Relaxed structures from a DFT study of As on Si's site at the 30° Shockley partial in Si (Fd-3m)

They can include metastable forms and reference structures, such as a clean host or a free molecule. Learned potentials proposed many of the starting structures, and made any amorphous part.

The defect in the dipole's cell (AsSi575), relaxed in r2SCAN:
576
Lattice="20.5541 -18.8822 0.9265 19.5229 18.8822 -0.7957 0 0 15.3992" pbc="T T T"
Si 11.992 9.027 -0.318
Si 27.566 9.823 -0.267
Si 16.497 5.888 -0.154
Si 25.377 6.674 -0.182
Si 25.36 9.022 -0.188
Si 14.231 9.809 -0.205
Si 14.259 12.177 -0.184
Si 16.549 3.532 -0.086
Si 23.221 3.533 -0.077
Si 23.168 5.885 -0.13
Si 18.722 6.668 -0.127
Si 18.705 9.024 -0.142
Si 20.928 9.807 -0.138
Si 20.939 12.163 -0.108
Si 23.159 12.949 -0.134
Si 16.501 12.951 -0.119
Si 23.194 15.305 -0.066
Si 21.015 2.741 -0.05
Si 16.561 15.31 -0.045
Si 18.803 16.106 -0.019
Si 12.382 -0.413 0.144
Si 18.916 -0.398 0.083
Si 14.553 0.388 0.071
Si 21.121 0.388 0.062
Si 12.426 -2.78 0.269
Si 25.76 -2.745 0.254
Si 28.089 -6.659 0.405
Si 10.29 -6.035 0.436
Si 10.287 -3.727 0.438
Si 30.32 -3.446 0.439
Si 30.325 -5.838 0.506
Si 8.05 -6.727 0.555
Si 5.879 -2.775 0.671
Si 32.592 -2.726 0.828
Si 5.954 -0.394 0.85
Si 3.789 0.409 0.941
Si 39.552 -0.408 1.065
Si 37.362 0.4 1.116
Si 4.067 2.763 1.163
Si 6.336 3.529 1.245
Si 32.89 -0.389 1.274
Si 6.38 5.893 1.322
Si 33.129 3.602 1.426
Si 33.132 5.947 1.476
Si 8.629 6.647 1.52
Si 30.899 2.935 1.642
Si 28.697 6.716 1.605
Si 28.689 9.056 1.629
Si 10.876 9.838 1.581
Si 9.188 -0.625 1.719
Si 10.951 2.692 1.681
Si 13.135 5.878 1.68
Si 26.499 5.902 1.732
Si 15.356 9.03 1.734
Si 24.251 9.8 1.747
Si 24.34 2.747 1.848
Si 13.175 3.515 1.763
Si 26.536 3.55 1.781
Si 19.839 5.882 1.807
Si 15.366 6.668 1.756
Si 22.056 6.666 1.796
Si 22.035 9.018 1.784
Si 17.588 9.809 1.78
Si 24.254 12.148 1.773
Si 17.607 12.168 1.81
Si 19.836 12.953 1.826
Si 28.774 -0.396 1.942
Si 24.478 0.395 1.939
Si 17.678 2.744 1.861
Si 19.894 3.528 1.865
Si 19.888 15.31 1.899
Si 22.114 16.106 1.882
Si 15.599 -0.401 2.044
Si 22.273 -0.401 1.978
Si 11.248 0.366 2.041
Si 17.804 0.391 2.005
Si 17.969 -16.113 2.091
Si 20.195 -15.318 2.077
Si 20.181 -3.536 2.117
Si 15.729 -2.755 2.132
Si 22.399 -2.753 2.123
Si 20.244 -12.961 2.151
Si 15.825 -12.16 2.203
Si 22.475 -12.177 2.169
Si 15.823 -9.81 2.23
Si 22.491 -9.817 2.2
Si 18.041 -9.028 2.194
Si 24.725 -9.038 2.248
Si 18.019 -6.674 2.183
Si 24.714 -6.675 2.227
Si 13.574 -5.906 2.245
Si 20.237 -5.891 2.174
Si 13.531 -3.553 2.195
Si 26.9 -3.523 2.222
Si 11.388 -9.064 2.347
Si 26.947 -5.888 2.305
Si 9.172 -2.885 2.329
Si 29.135 -2.715 2.308
As 30.887 0.62 2.26
Si 29.202 -9.853 2.404
Si 11.377 -6.726 2.372
Si 31.45 -6.662 2.465
Si 6.943 -5.957 2.499
Si 6.963 -3.619 2.546
Si 33.698 -5.909 2.658
Si 33.746 -3.543 2.736
Si 7.258 0.364 2.699
Si 36.015 -2.778 2.814
Si 2.718 -0.407 2.859
Si 0.527 0.399 2.91
Si 36.297 -0.423 3.035
Si 34.138 0.396 3.141
Si 7.48 2.704 3.153
Si 34.207 2.774 3.31
Si 32.03 6.718 3.422
Si 9.751 3.432 3.538
Si 29.773 3.718 3.549
Si 9.754 5.823 3.478
Si 29.789 6.03 3.541
Si 11.992 9.028 3.533
Si 11.989 6.648 3.579
Si 14.229 9.814 3.647
Si 27.581 9.809 3.582
Si 14.317 2.735 3.729
Si 27.634 2.778 3.71
Si 16.492 5.884 3.697
Si 23.177 5.884 3.718
Si 18.718 6.666 3.724
Si 25.387 6.677 3.667
Si 18.704 9.023 3.707
Si 25.366 9.026 3.661
Si 20.928 9.808 3.711
Si 14.252 12.183 3.673
Si 20.945 12.165 3.74
Si 16.495 12.953 3.738
Si 23.167 12.951 3.714
Si 21.021 2.743 3.798
Si 16.542 3.526 3.766
Si 23.228 3.531 3.772
Si 16.549 15.312 3.817
Si 23.216 15.308 3.779
Si 18.789 16.106 3.838
Si 18.956 -0.396 3.921
Si 25.517 -0.403 3.912
Si 21.16 0.391 3.9
Si 27.687 0.416 3.851
Si 21.279 -16.115 3.995
Si 16.893 -15.31 4.041
Si 23.521 -15.322 4.022
Si 19.06 -2.75 4.031
Si 12.23 -0.43 4.05
Si 14.442 0.385 3.952
Si 16.922 -12.954 4.111
Si 23.579 -12.963 4.098
Si 19.142 -12.171 4.085
Si 19.149 -9.814 4.116
Si 21.374 -9.033 4.122
Si 21.354 -6.676 4.108
Si 16.907 -5.892 4.109
Si 23.58 -5.898 4.137
Si 16.852 -3.54 4.056
Si 23.525 -3.542 4.07
Si 12.419 -2.776 4.126
Si 25.746 -2.747 4.112
Si 25.822 -12.189 4.164
Si 12.51 -9.832 4.243
Si 25.846 -9.821 4.187
Si 14.716 -9.029 4.165
Si 14.696 -6.68 4.158
Si 28.086 -9.042 4.303
Si 28.092 -6.663 4.256
Si 10.246 -5.915 4.293
Si 10.228 -3.554 4.302
Si 30.345 -3.461 4.296
Si 8.047 -6.726 4.406
Si 30.331 -5.849 4.354
Si 5.919 -2.793 4.514
Si 6.133 -0.431 4.637
Si 32.628 -2.746 4.659
Si 3.925 0.391 4.745
Si 30.934 0.613 4.801
Si 32.99 -0.416 5.02
Si 39.494 -0.408 4.955
Si 37.301 0.397 5.021
Si 4.086 2.755 5.003
Si 6.349 3.518 5.079
Si 6.388 5.886 5.163
Si 33.139 3.622 5.254
Si 33.143 5.958 5.324
Si 30.936 2.883 5.374
Si 8.634 6.644 5.366
Si 10.875 9.838 5.432
Si 10.924 2.678 5.546
Si 13.126 5.867 5.534
Si 28.693 6.721 5.505
Si 28.688 9.058 5.502
Si 13.159 3.5 5.617
Si 26.529 3.552 5.639
Si 26.494 5.903 5.59
Si 15.359 6.661 5.606
Si 22.057 6.665 5.642
Si 15.354 9.024 5.582
Si 22.035 9.017 5.632
Si 17.587 9.804 5.629
Si 24.25 9.798 5.596
Si 24.249 12.146 5.627
Si 28.965 -0.369 5.702
Si 17.682 2.745 5.707
Si 24.334 2.747 5.706
Si 19.897 3.528 5.712
Si 19.841 5.882 5.654
Si 17.611 12.164 5.657
Si 19.84 12.952 5.673
Si 19.895 15.309 5.742
Si 22.123 16.107 5.723
Si 15.633 -0.402 5.849
Si 17.829 0.393 5.826
Si 24.441 0.394 5.834
Si 20.186 -15.318 5.935
Si 22.246 -0.402 5.855
Si 17.957 -16.116 5.954
Si 20.239 -12.96 6.005
Si 15.831 -12.152 6.05
Si 22.469 -12.174 6.023
Si 18.043 -9.024 6.046
Si 18.018 -6.672 6.037
Si 20.235 -5.891 6.027
Si 13.537 -3.557 6.044
Si 20.178 -3.537 5.969
Si 15.735 -2.755 5.974
Si 22.394 -2.754 5.976
Si 11.094 0.347 5.99
Si 15.827 -9.804 6.081
Si 22.49 -9.815 6.051
Si 24.724 -9.035 6.1
Si 24.717 -6.672 6.077
Si 13.579 -5.909 6.087
Si 26.916 -3.515 6.069
Si 29.153 -2.699 6.141
Si 11.389 -9.068 6.173
Si 11.381 -6.731 6.172
Si 26.952 -5.883 6.153
Si 29.203 -9.855 6.253
Si 31.445 -6.662 6.321
Si 9.145 -2.874 6.307
Si 6.937 -5.961 6.354
Si 6.945 -3.623 6.425
Si 33.69 -5.902 6.519
Si 33.732 -3.535 6.606
Si 35.993 -2.767 6.675
Si 2.779 -0.406 6.656
Si 0.586 0.399 6.72
Si 7.093 0.392 6.652
Si 36.149 -0.402 6.929
Si 9.144 -0.622 6.963
Si 33.941 0.425 7.04
Si 7.451 2.722 7.023
Si 34.161 2.786 7.165
Si 9.747 5.828 7.333
Si 32.03 6.719 7.271
Si 9.735 3.44 7.394
Si 29.841 3.548 7.381
Si 29.831 5.909 7.384
Si 11.985 6.647 7.43
Si 11.992 9.026 7.383
Si 27.566 9.823 7.432
Si 16.497 5.889 7.547
Si 25.377 6.673 7.52
Si 25.36 9.021 7.511
Si 14.231 9.808 7.495
Si 14.258 12.176 7.517
Si 27.831 0.423 7.64
Si 14.331 2.735 7.575
Si 27.651 2.768 7.551
Si 16.549 3.532 7.614
Si 23.22 3.532 7.625
Si 23.168 5.884 7.57
Si 18.722 6.668 7.573
Si 18.705 9.024 7.558
Si 20.928 9.807 7.562
Si 20.939 12.163 7.592
Si 23.158 12.949 7.566
Si 16.5 12.952 7.581
Si 23.194 15.305 7.633
Si 25.624 -0.398 7.733
Si 21.014 2.741 7.65
Si 16.56 15.311 7.656
Si 18.801 16.106 7.681
Si 21.292 -16.116 7.839
Si 12.382 -0.413 7.844
Si 18.915 -0.398 7.782
Si 14.554 0.388 7.771
Si 21.119 0.387 7.761
Si 16.865 -15.316 7.896
Si 23.533 -15.324 7.862
Si 23.585 -12.965 7.941
Si 19.135 -12.173 7.938
Si 16.844 -3.538 7.908
Si 23.532 -3.537 7.917
Si 19.052 -2.751 7.883
Si 16.912 -12.958 7.963
Si 25.827 -12.195 8.008
Si 19.149 -9.816 7.967
Si 25.848 -9.826 8.034
Si 14.71 -9.032 8.016
Si 21.374 -9.033 7.973
Si 14.686 -6.683 8.011
Si 21.358 -6.675 7.957
Si 16.897 -5.891 7.961
Si 23.584 -5.894 7.986
Si 12.426 -2.78 7.969
Si 25.758 -2.746 7.957
Si 12.496 -9.817 8.094
Si 28.088 -6.663 8.106
Si 10.29 -6.036 8.135
Si 10.287 -3.727 8.137
Si 30.328 -3.448 8.149
Si 28.086 -9.043 8.151
Si 30.323 -5.839 8.207
Si 8.05 -6.727 8.254
Si 5.879 -2.775 8.371
Si 32.597 -2.718 8.527
Si 5.954 -0.394 8.549
Si 3.789 0.408 8.64
Si 39.549 -0.408 8.763
Si 37.358 0.399 8.815
Si 4.067 2.763 8.863
Si 6.336 3.528 8.945
Si 32.817 -0.377 8.977
Si 6.38 5.893 9.021
Si 33.113 3.612 9.13
Si 33.136 5.95 9.177
Si 8.629 6.646 9.22
Si 30.906 2.874 9.347
Si 28.697 6.718 9.306
Si 28.689 9.056 9.329
Si 10.876 9.838 9.28
Si 9.188 -0.626 9.419
Si 10.951 2.692 9.381
Si 13.135 5.878 9.38
Si 26.501 5.899 9.432
Si 15.355 9.03 9.434
Si 24.252 9.8 9.446
Si 24.344 2.746 9.547
Si 13.175 3.515 9.463
Si 26.541 3.547 9.483
Si 19.839 5.881 9.507
Si 15.365 6.668 9.457
Si 22.056 6.666 9.496
Si 22.036 9.018 9.483
Si 17.588 9.809 9.48
Si 24.254 12.148 9.472
Si 17.606 12.169 9.509
Si 19.836 12.953 9.526
Si 28.826 -0.38 9.64
Si 24.471 0.393 9.64
Si 17.677 2.744 9.561
Si 19.894 3.527 9.565
Si 19.887 15.31 9.598
Si 22.113 16.106 9.582
Si 15.6 -0.401 9.744
Si 22.269 -0.401 9.678
Si 11.248 0.366 9.74
Si 17.805 0.392 9.705
Si 17.966 -16.115 9.793
Si 20.193 -15.319 9.777
Si 20.181 -3.536 9.816
Si 15.73 -2.754 9.832
Si 22.398 -2.753 9.822
Si 20.243 -12.962 9.851
Si 15.825 -12.156 9.903
Si 22.473 -12.179 9.869
Si 15.825 -9.807 9.93
Si 22.49 -9.82 9.9
Si 18.042 -9.025 9.894
Si 24.723 -9.042 9.948
Si 18.019 -6.673 9.883
Si 24.711 -6.68 9.926
Si 13.574 -5.906 9.945
Si 20.237 -5.89 9.874
Si 13.531 -3.553 9.895
Si 26.901 -3.529 9.921
Si 11.388 -9.064 10.047
Si 26.942 -5.891 10.004
Si 9.172 -2.886 10.029
Si 29.123 -2.705 10.002
Si 30.886 0.613 9.952
Si 29.202 -9.854 10.104
Si 11.378 -6.726 10.071
Si 31.45 -6.662 10.164
Si 6.944 -5.958 10.199
Si 6.963 -3.62 10.246
Si 33.698 -5.907 10.358
Si 33.745 -3.543 10.433
Si 7.257 0.363 10.399
Si 36.012 -2.774 10.514
Si 2.717 -0.407 10.558
Si 0.525 0.399 10.609
Si 36.289 -0.419 10.734
Si 34.126 0.386 10.822
Si 7.48 2.704 10.853
Si 34.202 2.766 11.002
Si 32.028 6.719 11.12
Si 9.75 3.432 11.238
Si 29.786 3.718 11.236
Si 9.754 5.823 11.178
Si 29.788 6.026 11.24
Si 11.992 9.029 11.233
Si 11.989 6.648 11.279
Si 14.229 9.815 11.348
Si 27.582 9.808 11.282
Si 14.317 2.734 11.428
Si 27.648 2.771 11.407
Si 16.492 5.883 11.397
Si 23.178 5.884 11.417
Si 18.718 6.666 11.423
Si 25.389 6.677 11.365
Si 18.704 9.023 11.407
Si 25.367 9.026 11.36
Si 20.928 9.808 11.411
Si 14.251 12.185 11.372
Si 20.945 12.165 11.439
Si 16.494 12.954 11.437
Si 23.167 12.951 11.413
Si 27.691 0.405 11.534
Si 21.023 2.742 11.498
Si 16.542 3.526 11.466
Si 23.23 3.531 11.47
Si 16.548 15.314 11.513
Si 23.216 15.308 11.478
Si 18.788 16.106 11.537
Si 18.957 -0.396 11.623
Si 25.521 -0.399 11.61
Si 21.162 0.39 11.602
Si 21.278 -16.116 11.694
Si 16.886 -15.312 11.74
Si 23.521 -15.322 11.721
Si 19.06 -2.749 11.731
Si 12.23 -0.43 11.75
Si 14.443 0.385 11.652
Si 16.921 -12.956 11.809
Si 23.579 -12.963 11.797
Si 19.141 -12.171 11.785
Si 19.149 -9.815 11.816
Si 21.373 -9.033 11.821
Si 21.354 -6.677 11.807
Si 16.907 -5.892 11.809
Si 23.579 -5.898 11.836
Si 16.853 -3.539 11.756
Si 23.526 -3.542 11.769
Si 12.419 -2.776 11.826
Si 25.745 -2.745 11.808
Si 25.821 -12.189 11.864
Si 12.511 -9.832 11.943
Si 25.846 -9.822 11.886
Si 14.716 -9.028 11.864
Si 14.697 -6.679 11.858
Si 28.086 -9.041 12.002
Si 28.092 -6.662 11.954
Si 10.246 -5.915 11.993
Si 10.228 -3.554 12.001
Si 30.342 -3.455 11.986
Si 8.048 -6.727 12.106
Si 30.33 -5.843 12.051
Si 5.919 -2.794 12.213
Si 6.133 -0.432 12.337
Si 32.626 -2.737 12.352
Si 3.925 0.391 12.444
Si 30.932 0.608 12.406
Si 32.981 -0.407 12.711
Si 39.494 -0.408 12.655
Si 37.301 0.398 12.716
Si 4.086 2.755 12.702
Si 6.349 3.518 12.778
Si 33.133 3.619 12.944
Si 6.388 5.887 12.862
Si 33.143 5.955 13.019
Si 30.936 2.86 13.059
Si 8.634 6.645 13.065
Si 10.875 9.841 13.131
Si 10.924 2.678 13.246
Si 13.126 5.867 13.233
Si 28.694 6.72 13.202
Si 28.689 9.057 13.204
Si 13.159 3.5 13.317
Si 26.533 3.552 13.328
Si 26.495 5.903 13.289
Si 15.359 6.66 13.306
Si 22.058 6.665 13.341
Si 15.354 9.024 13.281
Si 22.035 9.017 13.331
Si 17.588 9.805 13.329
Si 24.251 9.798 13.295
Si 24.25 12.146 13.326
Si 28.985 -0.361 13.381
Si 17.682 2.745 13.407
Si 24.338 2.748 13.405
Si 19.898 3.529 13.411
Si 19.842 5.883 13.353
Si 17.611 12.164 13.355
Si 19.84 12.952 13.372
Si 19.895 15.309 13.441
Si 22.124 16.107 13.422
Si 15.633 -0.402 13.55
Si 17.829 0.393 13.527
Si 24.447 0.396 13.533
Si 17.958 -16.116 13.649
Si 20.186 -15.318 13.633
Si 22.251 -0.401 13.558
Si 20.239 -12.96 13.703
Si 15.83 -12.152 13.747
Si 22.469 -12.174 13.722
Si 18.043 -9.024 13.745
Si 18.018 -6.672 13.737
Si 20.236 -5.89 13.726
Si 13.537 -3.557 13.744
Si 20.179 -3.536 13.669
Si 15.735 -2.755 13.674
Si 22.395 -2.753 13.675
Si 11.093 0.347 13.69
Si 15.827 -9.804 13.78
Si 22.49 -9.814 13.75
Si 24.724 -9.035 13.799
Si 24.717 -6.671 13.775
Si 13.579 -5.909 13.787
Si 26.952 -5.88 13.85
Si 26.915 -3.513 13.765
Si 29.15 -2.69 13.831
Si 11.389 -9.068 13.872
Si 11.382 -6.731 13.873
Si 29.203 -9.854 13.952
Si 31.445 -6.658 14.017
Si 9.146 -2.874 14.007
Si 6.937 -5.961 14.053
Si 6.945 -3.624 14.125
Si 33.689 -5.898 14.219
Si 33.731 -3.527 14.296
Si 35.994 -2.766 14.374
Si 2.779 -0.406 14.356
Si 0.586 0.399 14.42
Si 7.093 0.392 14.352
Si 36.159 -0.404 14.631
Si 9.144 -0.622 14.662
Si 33.951 0.432 14.712
Si 7.451 2.722 14.723
Si 34.166 2.789 14.85
Si 9.747 5.829 15.032
Si 32.032 6.716 14.967
Si 9.735 3.441 15.094
Si 29.837 3.542 15.053
Si 29.833 5.909 15.085
Si 11.985 6.648 15.129
Si 27.647 2.773 15.249
Si 27.849 0.431 15.315
Si 14.331 2.735 15.274
Si 25.635 -0.397 15.434
Si 21.293 -16.115 15.537
Si 16.87 -15.314 15.593
Si 23.533 -15.324 15.562
Si 23.585 -12.964 15.64
Si 19.136 -12.172 15.637
Si 16.844 -3.538 15.608
Si 23.533 -3.535 15.617
Si 19.052 -2.751 15.583
Si 16.913 -12.957 15.66
Si 25.828 -12.194 15.708
Si 19.15 -9.815 15.666
Si 25.848 -9.824 15.733
Si 14.71 -9.033 15.715
Si 21.374 -9.031 15.672
Si 14.686 -6.683 15.71
Si 21.359 -6.674 15.657
Si 16.897 -5.892 15.66
Si 23.586 -5.893 15.685
Si 12.496 -9.818 15.793
Si 28.087 -9.041 15.851
